Relaxed structures from a DFT study of a Ge dangling bond (backed by three Ge) near the interface of HfO2 on Ge(001)

They can include metastable forms and reference structures, such as a clean host or a free molecule. Learned potentials proposed many of the starting structures, and made any amorphous part.

A periodic cell (Ge88H3Hf37O86, net moment 1 μB), relaxed in r2SCAN:
214
Lattice="11.3521 0 0 0 11.3521 0 -0.0988 -0.4446 27.7928" pbc="T T T"
Ge 11.074 8.846 0.405
Ge 0.409 2.483 0.487
Ge 8.188 5.537 0.527
Ge 5.886 7.977 0.495
Ge 2.713 0.066 0.608
Ge 5.157 3.244 0.589
Ge 8.745 0.034 0.656
Ge 3.328 5.042 0.674
Ge 9.85 7.058 1.654
Ge 7.097 9.821 1.712
Ge 4.259 1.404 1.928
Ge 1.315 9.922 1.943
Ge 10.11 1.43 2.048
Ge 1.491 4.114 1.964
Ge 6.961 4.092 2.028
Ge 4.235 6.928 1.955
Ge 11.308 5.636 3.154
Ge 8.508 8.437 3.233
Ge 5.688 11.238 3.208
Ge 2.785 8.436 3.26
Ge 8.527 2.767 3.358
Ge 2.816 2.698 3.452
Ge 5.66 5.609 3.457
Ge 0.022 11.279 3.49
Ge 7.104 1.272 4.698
Ge 9.935 4.251 4.716
Ge 1.378 6.99 4.667
Ge 4.247 9.858 4.683
Ge 4.241 4.149 4.81
Ge 7.114 7.066 4.761
Ge 9.889 9.817 4.755
Ge 1.431 1.326 4.895
Ge 5.698 2.709 6.143
Ge 2.794 5.595 6.136
Ge -0.017 8.394 6.129
Ge 11.328 2.803 6.187
Ge 8.52 5.641 6.171
Ge 5.657 8.459 6.153
Ge 2.875 11.237 6.213
Ge 8.489 11.247 6.162
Ge 4.213 7.018 7.55
Ge 4.298 1.326 7.612
Ge 9.897 1.341 7.573
Ge 1.417 4.204 7.604
Ge 7.096 4.166 7.55
Ge 9.941 7.023 7.616
Ge 1.402 9.803 7.563
Ge 7.085 9.857 7.598
Ge 5.637 5.579 8.947
Ge -0.019 -0.109 8.957
Ge 5.695 -0.094 9.035
Ge 2.856 2.767 8.992
Ge 8.51 2.782 9
Ge 0 5.602 9.027
Ge 2.794 8.398 9.005
Ge 8.527 8.467 9.021
Ge 1.407 1.314 10.338
Ge 7.067 7.007 10.336
Ge 7.115 1.353 10.424
Ge 4.241 4.203 10.449
Ge 9.966 4.162 10.435
Ge 4.226 9.822 10.383
Ge 1.366 7.026 10.484
Ge 9.953 9.877 10.49
Ge 8.531 5.661 11.749
Ge 2.801 -0.091 11.755
Ge 0.034 2.675 11.821
Ge 5.683 2.752 11.828
Ge 5.627 8.373 11.764
Ge 8.579 0.021 11.887
Ge 2.742 5.565 11.883
Ge 0 8.458 11.979
Ge 7.285 4.084 13.136
Ge 7.05 9.902 13.072
Ge 4.159 1.358 13.172
Ge 4.192 6.969 13.243
Ge 1.324 4.135 13.312
Ge 1.481 9.923 13.345
Ge 10.046 1.339 13.425
Ge 9.893 6.991 13.357
Ge 5.895 5.628 14.303
Ge 5.506 -0.184 14.44
Ge 8.185 8.353 14.546
Ge 9.118 3.284 14.611
Ge 10.813 5.088 14.55
Ge 3.182 8.729 14.634
Ge 2.621 2.539 14.685
O 6.759 7.212 14.702
Ge 0.265 0.078 14.913
O 4.379 9.996 15.238
O 1.479 1.338 15.532
H 6.316 0.476 15.571
O 5.841 5.184 16.017
H 11.26 5.341 15.978
O 3.536 2.849 16.121
O 2.573 8.456 16.233
O 8.701 2.999 16.316
O 7.98 8.803 16.253
O 10.875 10.792 16.343
O 2.989 5.632 16.36
O 8.451 5.923 16.669
Hf 6.558 7.103 16.857
O -0.006 7.907 17.019
O 4.939 8.057 17.192
O 4.306 0.534 17.339
Hf 1.812 6.899 17.432
O 8.062 0.487 17.488
O 5.761 3.017 17.507
Hf 7.474 4.166 17.467
Hf 3.965 4.398 17.55
O 2.061 10.642 17.541
Hf 4 9.802 17.566
Hf 2.405 1.304 17.725
O 0.238 5.638 17.919
Hf 6.189 1.094 17.966
Hf 0.228 9.705 18.046
O 2.18 3.327 18.107
Hf 9.807 6.709 18.19
Hf 8.149 9.811 18.157
O 6.084 10.27 18.197
O 5.809 5.613 18.362
Hf 9.712 1.543 18.507
O 7.579 7.698 18.524
O 0.477 1.201 18.578
O 9.835 8.61 18.834
O 2.783 5.671 18.897
O 1.845 8.323 18.901
O 9.837 10.889 18.851
O 8.012 2.697 18.975
O 10.437 3.469 18.967
O 8.296 5.242 18.966
Hf 0.882 4.267 19.293
O 3.933 9.881 19.581
O 2.865 1.121 19.758
O 5.734 0.963 19.865
O 4.23 3.754 19.871
Hf 6.756 6.43 19.932
O 0.569 10.214 20.067
O 7.729 10.175 20.133
O 10.214 6.129 20.174
Hf 9.046 4.017 20.465
O 5.942 8.156 20.514
O 10.057 1.372 20.607
Hf 5.726 10.235 20.583
Hf 0.976 0.857 20.666
O 1.237 2.876 20.828
Hf 2.4 9.099 20.759
Hf 4.414 2.083 20.902
Hf 3.386 5.43 20.854
O 1.23 5.445 21.013
Hf 9.56 10.398 20.963
O 7.834 5.435 21.334
O 3.331 7.355 21.336
O 5.351 5.776 21.476
O 10.439 3.922 21.915
Hf 10.963 6.749 21.933
O 9.528 8.577 21.904
O 8.045 3.01 22.05
O 4.163 9.549 22.046
O 2.007 10.843 21.993
O 0.886 8.323 22.14
O 5.422 0.325 22.226
O 10.894 -0.13 22.368
O 8.356 0.142 22.357
Hf 5.151 7.759 22.406
O 3.203 1.753 22.482
O 5.33 3.149 22.508
O 3.032 4.399 22.546
Hf 1.004 3.896 22.628
Hf 9.659 1.842 22.74
O 6.739 9.219 22.724
Hf 6.766 4.496 22.764
Hf 3.641 -0.118 23.3
O 0.344 2.056 23.394
O 9.524 6.44 23.355
O 6.756 6.695 23.379
O 0.628 5.729 23.521
Hf 0.593 9.881 23.456
Hf 8.372 8.205 23.645
Hf 6.802 -0.182 23.741
Hf 3.851 3.21 23.988
O 4.59 7.49 24.334
O 2.429 9.883 24.312
O 9.54 3.406 24.424
O 10.322 9.063 24.438
O 9.262 0.979 24.611
O 4.998 10.429 24.623
O 1.861 3.699 24.675
O 7.37 4.538 24.728
O 6.695 1.629 24.755
O 4.862 4.729 24.818
O 3.103 1.402 24.926
O 7.962 9.885 24.895
O 0.279 -0.134 25.137
Hf 9.365 5.386 25.065
Hf 1.129 1.727 25.238
Hf 6.071 6.306 25.297
Hf 1.44 5.744 25.438
O 8.119 7.002 25.467
Hf 8.237 2.452 25.629
Hf 3.676 8.884 25.56
Hf 9.706 10.636 25.588
O 2.172 7.542 25.678
O 10.991 5.754 26.16
O 11.187 2.476 26.656
O 5.234 7.818 26.653
O 8.629 4.128 26.948
O 2.562 4.986 26.935
H 0.296 8.06 26.878
O 8.498 0.6 26.989
O 3.387 9.951 27.247
O 1.569 0.884 27.594
O 6.702 6.067 27.619
O 9.852 9.784 27.584

A periodic cell (Ge88H3Hf37O86, charge +1), relaxed in HSE06:
214
Lattice="11.3521 0 0 0 11.3521 0 -0.0988 -0.4446 27.7928" pbc="T T T"
Ge 11.069 8.828 0.395
Ge 0.403 2.458 0.486
Ge 8.204 5.572 0.502
Ge 5.902 7.998 0.477
Ge 2.667 0.016 0.593
Ge 8.763 0.013 0.645
Ge 3.201 5.17 0.718
Ge 5.011 3.354 1.038
Ge 9.857 7.055 1.671
Ge 7.115 9.816 1.716
Ge 4.225 1.294 1.973
Ge 1.442 4.099 1.981
Ge 4.253 6.981 1.965
Ge 1.298 9.889 1.96
Ge 10.117 1.407 2.053
Ge 7.056 4.117 2.065
Ge 11.29 5.631 3.179
Ge 8.512 8.432 3.24
Ge 5.72 11.2 3.244
Ge 2.782 8.439 3.285
Ge 8.559 2.734 3.393
Ge 2.815 2.721 3.467
Ge 5.635 5.605 3.466
Ge 0.025 11.266 3.5
Ge 7.109 1.263 4.72
Ge 9.942 4.243 4.744
Ge 1.377 6.982 4.679
Ge 4.252 9.842 4.707
Ge 4.241 4.148 4.841
Ge 7.129 7.057 4.765
Ge 9.892 9.807 4.767
Ge 1.439 1.305 4.904
Ge -0.014 8.386 6.139
Ge 5.704 2.701 6.158
Ge -0.008 2.795 6.197
Ge 2.789 5.595 6.155
Ge 8.521 5.629 6.186
Ge 5.66 8.437 6.163
Ge 2.889 11.231 6.229
Ge 8.497 11.237 6.176
Ge 4.303 1.322 7.626
Ge 9.907 1.332 7.579
Ge 1.422 4.196 7.618
Ge 7.097 4.16 7.563
Ge 4.215 7.01 7.564
Ge 9.944 7.019 7.625
Ge 1.405 9.796 7.569
Ge 7.091 9.845 7.602
Ge -0.015 -0.117 8.962
Ge 5.701 -0.105 9.039
Ge 2.86 2.763 9.003
Ge 8.519 2.776 9.003
Ge 0.003 5.595 9.033
Ge 5.638 5.571 8.955
Ge 2.797 8.395 9.013
Ge 8.532 8.463 9.026
Ge 1.41 1.308 10.34
Ge 7.069 7.004 10.333
Ge 7.122 1.345 10.423
Ge 9.971 4.157 10.438
Ge 4.231 9.819 10.388
Ge 4.242 4.2 10.456
Ge 1.37 7.021 10.487
Ge 9.957 9.871 10.493
Ge 8.539 5.665 11.74
Ge 2.805 -0.095 11.756
Ge 0.036 2.669 11.819
Ge 5.685 2.745 11.819
Ge 5.631 8.367 11.763
Ge 8.585 0.017 11.886
Ge 2.746 5.562 11.888
Ge 0.004 8.454 11.976
Ge 7.287 4.085 13.107
Ge 7.054 9.898 13.064
Ge 4.162 1.359 13.167
Ge 4.199 6.966 13.245
Ge 1.324 4.129 13.307
Ge 1.483 9.915 13.339
Ge 10.049 1.336 13.421
Ge 9.895 6.992 13.35
Ge 5.914 5.631 14.292
Ge 5.505 -0.191 14.427
Ge 10.805 5.079 14.535
Ge 8.191 8.353 14.539
Ge 9.104 3.284 14.585
Ge 3.183 8.723 14.634
Ge 2.617 2.532 14.68
O 6.773 7.211 14.682
Ge 0.27 0.071 14.903
O 4.366 10.003 15.21
O 1.478 1.33 15.507
H 6.327 0.46 15.553
O 5.865 5.186 15.997
H 11.252 5.329 15.964
O 3.514 2.845 16.119
O 2.578 8.45 16.228
O 7.99 8.806 16.239
O 8.657 3.015 16.273
O 10.889 10.77 16.322
O 2.992 5.631 16.363
O 8.455 5.935 16.663
Hf 6.566 7.108 16.84
O -0.001 7.894 17.009
O 4.961 8.087 17.149
O 4.308 0.539 17.329
Hf 1.807 6.894 17.425
O 8.061 0.491 17.494
O 5.753 3.025 17.505
Hf 7.462 4.177 17.452
Hf 4.006 9.812 17.546
O 2.065 10.644 17.532
Hf 3.952 4.39 17.551
Hf 2.401 1.301 17.714
O 0.234 5.63 17.909
Hf 6.188 1.103 17.963
Hf 0.23 9.696 18.037
O 2.18 3.322 18.107
Hf 9.808 6.706 18.169
Hf 8.15 9.812 18.152
O 6.083 10.286 18.208
O 5.809 5.627 18.342
Hf 9.707 1.541 18.517
O 7.569 7.709 18.513
O 0.474 1.207 18.571
O 9.83 8.611 18.798
O 2.769 5.665 18.895
O 1.83 8.317 18.894
O 9.836 10.887 18.851
O 8.012 2.71 18.96
O 10.43 3.467 18.964
O 8.288 5.252 18.953
Hf 0.878 4.263 19.283
O 3.931 9.868 19.56
O 2.862 1.122 19.749
O 5.723 0.975 19.859
O 4.223 3.765 19.868
Hf 6.752 6.439 19.915
O 0.581 10.219 20.051
O 7.728 10.185 20.129
O 10.208 6.132 20.166
Hf 9.038 4.031 20.449
O 5.954 8.166 20.52
Hf 0.978 0.856 20.648
O 10.047 1.366 20.602
Hf 5.719 10.243 20.552
Hf 2.399 9.101 20.738
O 1.237 2.877 20.821
Hf 3.38 5.439 20.846
Hf 4.405 2.093 20.891
O 1.221 5.444 21.008
Hf 9.55 10.417 20.964
O 7.818 5.435 21.317
O 3.33 7.362 21.334
O 5.346 5.789 21.462
O 10.432 3.913 21.901
Hf 10.958 6.765 21.914
O 9.533 8.593 21.903
O 8.047 3.024 22.045
O 4.169 9.558 22.024
O 2.006 10.842 21.985
O 0.885 8.33 22.123
O 5.424 0.322 22.22
O 10.899 -0.12 22.354
O 8.359 0.155 22.368
Hf 5.151 7.767 22.392
O 3.211 1.751 22.479
O 5.325 3.153 22.497
O 3.023 4.403 22.534
Hf 0.994 3.908 22.607
Hf 9.661 1.853 22.722
O 6.744 9.219 22.743
Hf 6.761 4.501 22.751
Hf 3.642 -0.125 23.28
O 9.521 6.457 23.339
O 0.347 2.066 23.372
O 6.752 6.696 23.369
Hf 0.598 9.887 23.434
O 0.616 5.742 23.515
Hf 8.378 8.221 23.64
Hf 6.794 -0.186 23.732
Hf 3.842 3.216 23.965
O 4.595 7.496 24.33
O 2.433 9.87 24.298
O 9.558 3.422 24.421
O 10.329 9.075 24.43
O 9.306 0.998 24.614
O 4.988 10.436 24.619
O 1.849 3.715 24.657
O 7.388 4.549 24.715
O 6.728 1.617 24.776
O 4.882 4.721 24.798
O 3.089 1.422 24.918
O 7.977 9.904 24.889
Hf 9.368 5.399 25.035
O 0.298 -0.133 25.127
Hf 1.118 1.742 25.204
Hf 6.075 6.306 25.27
Hf 1.431 5.746 25.417
O 8.115 7.004 25.459
Hf 3.678 8.881 25.545
Hf 8.271 2.453 25.616
Hf 9.72 10.645 25.574
O 2.183 7.528 25.701
O 10.99 5.756 26.15
O 5.245 7.82 26.647
O 11.198 2.46 26.666
O 2.584 4.943 26.908
H 0.316 8.033 26.884
O 8.517 0.586 26.996
O 8.616 4.122 26.96
O 3.403 9.942 27.256
O 1.566 0.864 27.63
O 6.706 6.078 27.642
O 9.862 9.764 27.583

A periodic cell (Ge88H3Hf37O86, net moment 1 μB), relaxed in HSE06:
214
Lattice="11.3521 0 0 0 11.3521 0 -0.0988 -0.4446 27.7928" pbc="T T T"
Ge 11.076 8.83 0.421
Ge 0.414 2.468 0.497
Ge 8.183 5.536 0.523
Ge 5.888 7.976 0.492
Ge 2.711 0.055 0.608
Ge 5.136 3.255 0.615
Ge 8.762 0.007 0.658
Ge 3.309 5.049 0.683
Ge 9.846 7.046 1.664
Ge 7.1 9.813 1.716
Ge 4.251 1.392 1.932
Ge 1.488 4.103 1.976
Ge 6.963 4.094 2.031
Ge 4.24 6.926 1.958
Ge 1.318 9.915 1.952
Ge 10.114 1.416 2.054
Ge 11.305 5.627 3.158
Ge 8.506 8.428 3.237
Ge 5.692 11.233 3.208
Ge 2.788 8.43 3.262
Ge 8.528 2.76 3.354
Ge 2.817 2.688 3.457
Ge 5.662 5.604 3.459
Ge 0.026 11.271 3.499
Ge 7.105 1.269 4.695
Ge 9.933 4.245 4.715
Ge 1.378 6.984 4.665
Ge 4.249 9.853 4.681
Ge 4.243 4.143 4.808
Ge 7.112 7.062 4.765
Ge 9.889 9.809 4.756
Ge 1.432 1.321 4.903
Ge 5.7 2.704 6.14
Ge 2.795 5.59 6.132
Ge -0.015 8.387 6.126
Ge 11.326 2.8 6.186
Ge 8.521 5.636 6.17
Ge 5.656 8.457 6.152
Ge 2.879 11.232 6.214
Ge 8.49 11.245 6.158
Ge 7.096 4.162 7.546
Ge 4.211 7.015 7.544
Ge 4.3 1.323 7.609
Ge 9.897 1.339 7.57
Ge 1.417 4.201 7.598
Ge 9.943 7.019 7.614
Ge 1.404 9.796 7.559
Ge 7.084 9.857 7.592
Ge -0.019 -0.113 8.949
Ge 5.636 5.577 8.937
Ge 5.696 -0.097 9.032
Ge 2.854 2.764 8.984
Ge 8.511 2.781 8.997
Ge 0.005 5.599 9.023
Ge 2.795 8.394 9.002
Ge 8.53 8.469 9.01
Ge 1.407 1.31 10.329
Ge 7.067 7.01 10.318
Ge 7.117 1.35 10.418
Ge 4.237 4.204 10.437
Ge 9.971 4.16 10.428
Ge 4.227 9.821 10.379
Ge 1.369 7.024 10.482
Ge 9.954 9.875 10.481
Ge 2.8 -0.092 11.749
Ge 8.537 5.672 11.726
Ge 0.035 2.669 11.813
Ge 5.676 2.752 11.809
Ge 5.631 8.37 11.754
Ge 8.584 0.02 11.878
Ge 2.746 5.563 11.881
Ge 0.002 8.459 11.969
Ge 7.281 4.093 13.09
Ge 7.053 9.901 13.058
Ge 4.158 1.362 13.162
Ge 4.201 6.969 13.238
Ge 1.324 4.128 13.303
Ge 9.892 6.997 13.341
Ge 1.479 9.92 13.338
Ge 10.046 1.337 13.418
Ge 5.916 5.634 14.29
Ge 5.505 -0.186 14.422
Ge 10.801 5.081 14.523
Ge 8.19 8.359 14.537
Ge 9.093 3.289 14.567
Ge 3.185 8.727 14.628
Ge 2.614 2.53 14.683
O 6.777 7.213 14.684
Ge 0.265 0.072 14.91
O 4.37 10.005 15.21
O 1.474 1.331 15.514
H 6.323 0.467 15.55
O 5.876 5.185 15.995
H 11.249 5.331 15.952
O 3.514 2.839 16.122
O 8.632 3.024 16.25
O 2.592 8.443 16.225
O 7.988 8.809 16.238
O 10.892 10.767 16.333
O 3.005 5.621 16.365
O 8.465 5.937 16.666
Hf 6.575 7.108 16.84
O 0.023 7.884 17.002
O 4.967 8.082 17.154
O 4.316 0.54 17.338
Hf 1.822 6.888 17.424
O 8.081 0.487 17.509
O 5.755 3.02 17.508
Hf 7.463 4.174 17.454
Hf 4.018 9.81 17.544
O 2.075 10.64 17.523
Hf 3.959 4.381 17.557
Hf 2.409 1.295 17.724
O 0.248 5.62 17.909
Hf 6.201 1.099 17.971
Hf 0.243 9.685 18.039
O 2.188 3.315 18.115
Hf 9.822 6.691 18.165
Hf 8.162 9.807 18.16
O 6.091 10.286 18.197
O 5.818 5.621 18.343
Hf 9.717 1.53 18.546
O 7.568 7.711 18.517
O 0.477 1.201 18.579
O 9.838 8.6 18.762
O 2.781 5.657 18.898
O 1.846 8.307 18.892
O 9.843 10.876 18.893
O 8.015 2.709 18.957
O 10.436 3.465 18.968
O 8.297 5.252 18.954
Hf 0.885 4.257 19.29
O 3.937 9.866 19.558
O 2.868 1.119 19.758
O 5.728 0.971 19.864
O 4.232 3.758 19.879
Hf 6.756 6.441 19.917
O 0.627 10.216 20.038
O 7.719 10.179 20.133
O 10.221 6.128 20.168
Hf 9.047 4.036 20.456
O 5.95 8.163 20.52
O 10.043 1.378 20.619
Hf 5.715 10.241 20.564
Hf 0.983 0.846 20.66
Hf 2.406 9.1 20.741
O 1.232 2.869 20.828
Hf 4.414 2.088 20.909
Hf 3.385 5.432 20.853
O 1.23 5.435 21.009
Hf 9.521 10.434 21.003
O 7.829 5.447 21.318
O 3.334 7.356 21.339
O 5.352 5.785 21.463
O 10.436 3.924 21.916
Hf 10.966 6.75 21.929
O 9.528 8.599 21.907
O 8.047 3.034 22.037
O 4.17 9.558 22.025
O 2.012 10.839 21.992
O 0.884 8.326 22.121
O 5.42 0.326 22.225
O 10.912 -0.12 22.354
O 8.355 0.168 22.378
Hf 5.151 7.766 22.399
O 3.206 1.752 22.484
O 5.33 3.153 22.516
O 3.03 4.396 22.539
Hf 1.004 3.901 22.62
O 6.744 9.224 22.738
Hf 9.656 1.873 22.751
Hf 6.764 4.511 22.75
Hf 3.639 -0.12 23.294
O 0.337 2.074 23.4
O 9.527 6.451 23.352
O 6.75 6.704 23.366
Hf 0.601 9.88 23.441
O 0.634 5.734 23.511
Hf 8.375 8.21 23.646
Hf 6.784 -0.196 23.75
Hf 3.845 3.218 23.986
O 4.597 7.501 24.331
O 2.436 9.868 24.297
O 9.514 3.407 24.424
O 10.333 9.069 24.431
O 9.317 0.986 24.628
O 4.992 10.438 24.623
O 1.857 3.706 24.67
O 7.356 4.573 24.709
O 6.737 1.608 24.78
O 4.849 4.735 24.822
O 3.095 1.412 24.92
O 7.981 9.899 24.89
O 0.302 -0.142 25.129
Hf 9.341 5.389 25.058
Hf 1.122 1.73 25.233
Hf 6.067 6.309 25.284
Hf 1.43 5.74 25.439
O 8.11 7.014 25.455
Hf 3.667 8.873 25.563
Hf 9.727 10.63 25.587
Hf 8.271 2.416 25.656
O 2.175 7.531 25.684
O 10.975 5.751 26.139
O 11.188 2.455 26.67
O 5.231 7.814 26.656
O 8.614 4.131 26.941
H 0.305 8.028 26.902
O 8.517 0.578 26.999
O 2.529 4.982 26.952
O 3.379 9.947 27.245
O 1.567 0.872 27.615
O 6.714 6.081 27.627
O 9.862 9.763 27.588

A periodic cell (Ge88H3Hf37O86, charge -1), relaxed in HSE06:
214
Lattice="11.3521 0 0 0 11.3521 0 -0.0988 -0.4446 27.7928" pbc="T T T"
Ge 5.318 3.134 0.223
Ge 11.073 8.852 0.433
Ge 0.447 2.498 0.512
Ge 5.869 7.957 0.516
Ge 2.759 0.101 0.627
Ge 3.455 4.919 0.61
Ge 8.152 5.507 0.554
Ge 8.746 0.026 0.67
Ge 9.838 7.046 1.655
Ge 7.087 9.819 1.718
Ge 4.329 1.51 1.863
Ge 4.211 6.867 1.946
Ge 1.339 9.941 1.941
Ge 10.114 1.445 2.046
Ge 6.857 4.041 1.994
Ge 1.56 4.143 1.954
Ge 11.327 5.632 3.135
Ge 2.797 8.427 3.243
Ge 8.507 8.436 3.233
Ge 5.671 11.272 3.176
Ge 8.505 2.799 3.323
Ge 2.848 2.69 3.429
Ge 5.678 5.605 3.45
Ge 0.028 11.288 3.486
Ge 7.11 1.28 4.672
Ge 9.936 4.253 4.69
Ge 1.382 6.993 4.654
Ge 9.893 9.822 4.745
Ge 4.253 9.869 4.656
Ge 4.248 4.154 4.8
Ge 7.108 7.069 4.757
Ge 1.446 1.342 4.878
Ge 8.489 -0.094 6.144
Ge 5.705 2.711 6.128
Ge 2.797 5.597 6.122
Ge -0.013 8.396 6.116
Ge 5.657 8.474 6.137
Ge 11.329 2.811 6.165
Ge 8.527 5.644 6.155
Ge 2.879 11.239 6.196
Ge 7.101 4.169 7.534
Ge 4.213 7.026 7.533
Ge 1.407 9.806 7.549
Ge 4.302 1.329 7.596
Ge 9.901 1.35 7.555
Ge 1.415 4.21 7.588
Ge 9.945 7.026 7.604
Ge 7.084 9.868 7.581
Ge -0.018 -0.105 8.939
Ge 5.639 5.584 8.925
Ge 5.695 -0.09 9.025
Ge 2.853 2.769 8.973
Ge 8.514 2.788 8.989
Ge 0.004 5.605 9.018
Ge 2.796 8.401 8.995
Ge 8.529 8.477 8.999
Ge 1.407 1.317 10.323
Ge 7.067 7.017 10.31
Ge 7.117 1.356 10.412
Ge 4.236 4.209 10.427
Ge 9.971 4.166 10.425
Ge 4.227 9.826 10.376
Ge 1.37 7.029 10.477
Ge 9.954 9.882 10.473
Ge 2.798 -0.089 11.747
Ge 8.534 5.678 11.721
Ge 0.033 2.671 11.811
Ge 5.673 2.756 11.804
Ge 5.631 8.374 11.751
Ge 8.582 0.024 11.875
Ge 2.746 5.566 11.877
Ge 0 8.464 11.964
Ge 7.277 4.099 13.086
Ge 7.052 9.904 13.059
Ge 4.155 1.365 13.162
Ge 4.201 6.971 13.236
Ge 1.324 4.129 13.303
Ge 9.889 7.002 13.339
Ge 1.476 9.924 13.339
Ge 10.043 1.339 13.419
Ge 5.914 5.635 14.295
Ge 5.501 -0.185 14.424
Ge 10.798 5.083 14.52
Ge 8.188 8.361 14.542
Ge 9.086 3.293 14.566
Ge 3.182 8.727 14.628
Ge 2.61 2.529 14.688
O 6.778 7.211 14.694
Ge 0.259 0.071 14.917
O 4.372 10.001 15.215
O 1.469 1.33 15.521
H 6.316 0.47 15.555
H 11.244 5.333 15.949
O 5.875 5.185 16.001
O 3.513 2.834 16.127
O 8.614 3.029 16.245
O 2.596 8.435 16.226
O 7.984 8.807 16.246
O 10.891 10.758 16.341
O 3.004 5.611 16.371
O 8.465 5.932 16.683
Hf 6.576 7.104 16.85
O 0.032 7.875 17.005
O 4.963 8.069 17.168
O 4.311 0.535 17.346
Hf 1.825 6.881 17.43
O 8.086 0.484 17.526
O 5.753 3.012 17.514
Hf 7.46 4.168 17.471
O 2.073 10.632 17.522
Hf 3.957 4.37 17.565
Hf 4.018 9.802 17.552
Hf 2.404 1.286 17.735
O 0.249 5.613 17.922
Hf 6.198 1.089 17.976
Hf 0.246 9.676 18.046
O 2.182 3.307 18.119
Hf 9.823 6.677 18.179
Hf 8.162 9.802 18.171
O 6.09 10.28 18.183
O 5.822 5.611 18.352
O 7.563 7.707 18.53
O 0.469 1.195 18.588
Hf 9.714 1.523 18.576
O 9.837 8.591 18.749
O 2.782 5.649 18.903
O 1.853 8.3 18.895
O 9.84 10.867 18.924
O 8.01 2.709 18.969
O 10.43 3.464 18.984
O 8.297 5.249 18.971
Hf 0.883 4.246 19.302
O 3.936 9.861 19.567
O 2.86 1.111 19.764
O 5.725 0.958 19.866
O 4.228 3.748 19.874
Hf 6.753 6.435 19.931
O 0.648 10.21 20.035
O 7.707 10.169 20.139
O 10.218 6.127 20.186
Hf 9.045 4.038 20.481
O 5.938 8.153 20.527
O 10.034 1.384 20.639
Hf 5.707 10.23 20.583
Hf 0.975 0.834 20.677
O 1.22 2.857 20.838
Hf 2.404 9.093 20.755
Hf 4.412 2.08 20.912
Hf 3.385 5.424 20.859
O 1.232 5.425 21.013
Hf 9.497 10.437 21.034
O 7.82 5.445 21.338
O 3.326 7.345 21.352
O 5.347 5.779 21.475
O 10.437 3.934 21.937
O 9.518 8.599 21.92
Hf 10.974 6.733 21.954
O 4.161 9.546 22.036
O 2.008 10.833 22.004
O 8.045 3.04 22.057
O 0.875 8.323 22.134
O 5.411 0.314 22.226
O 10.913 -0.123 22.359
O 8.346 0.169 22.384
Hf 5.147 7.758 22.416
O 3.202 1.744 22.485
O 5.333 3.141 22.499
O 3.034 4.371 22.529
Hf 1.011 3.89 22.637
O 6.738 9.219 22.735
Hf 9.645 1.887 22.788
Hf 6.745 4.513 22.776
Hf 3.632 -0.125 23.31
O 0.323 2.079 23.43
O 9.539 6.446 23.38
O 6.752 6.701 23.38
O 0.659 5.724 23.519
Hf 0.591 9.878 23.461
Hf 8.375 8.201 23.661
Hf 6.776 -0.2 23.759
Hf 3.857 3.2 23.985
O 4.603 7.509 24.345
O 2.426 9.871 24.314
O 9.49 3.399 24.448
O 10.321 9.076 24.443
O 9.261 0.991 24.642
O 4.99 10.432 24.627
O 6.691 1.62 24.73
O 1.881 3.691 24.671
O 7.349 4.56 24.737
O 4.867 4.749 24.75
O 3.105 1.394 24.918
O 7.967 9.89 24.896
O 0.277 -0.131 25.134
Hf 9.342 5.377 25.098
Hf 1.133 1.724 25.264
Hf 6.069 6.314 25.306
Hf 1.454 5.728 25.465
O 8.108 7.012 25.464
Hf 3.663 8.873 25.587
Hf 9.705 10.643 25.603
Hf 8.192 2.433 25.667
O 2.176 7.53 25.688
O 10.99 5.741 26.146
O 11.226 2.489 26.68
O 5.22 7.811 26.672
O 8.621 4.143 26.947
O 2.569 4.984 26.946
H 0.278 8.045 26.904
O 8.487 0.585 26.997
O 3.376 9.96 27.248
O 1.575 0.88 27.605
O 6.711 6.081 27.62
O 9.853 9.784 27.593
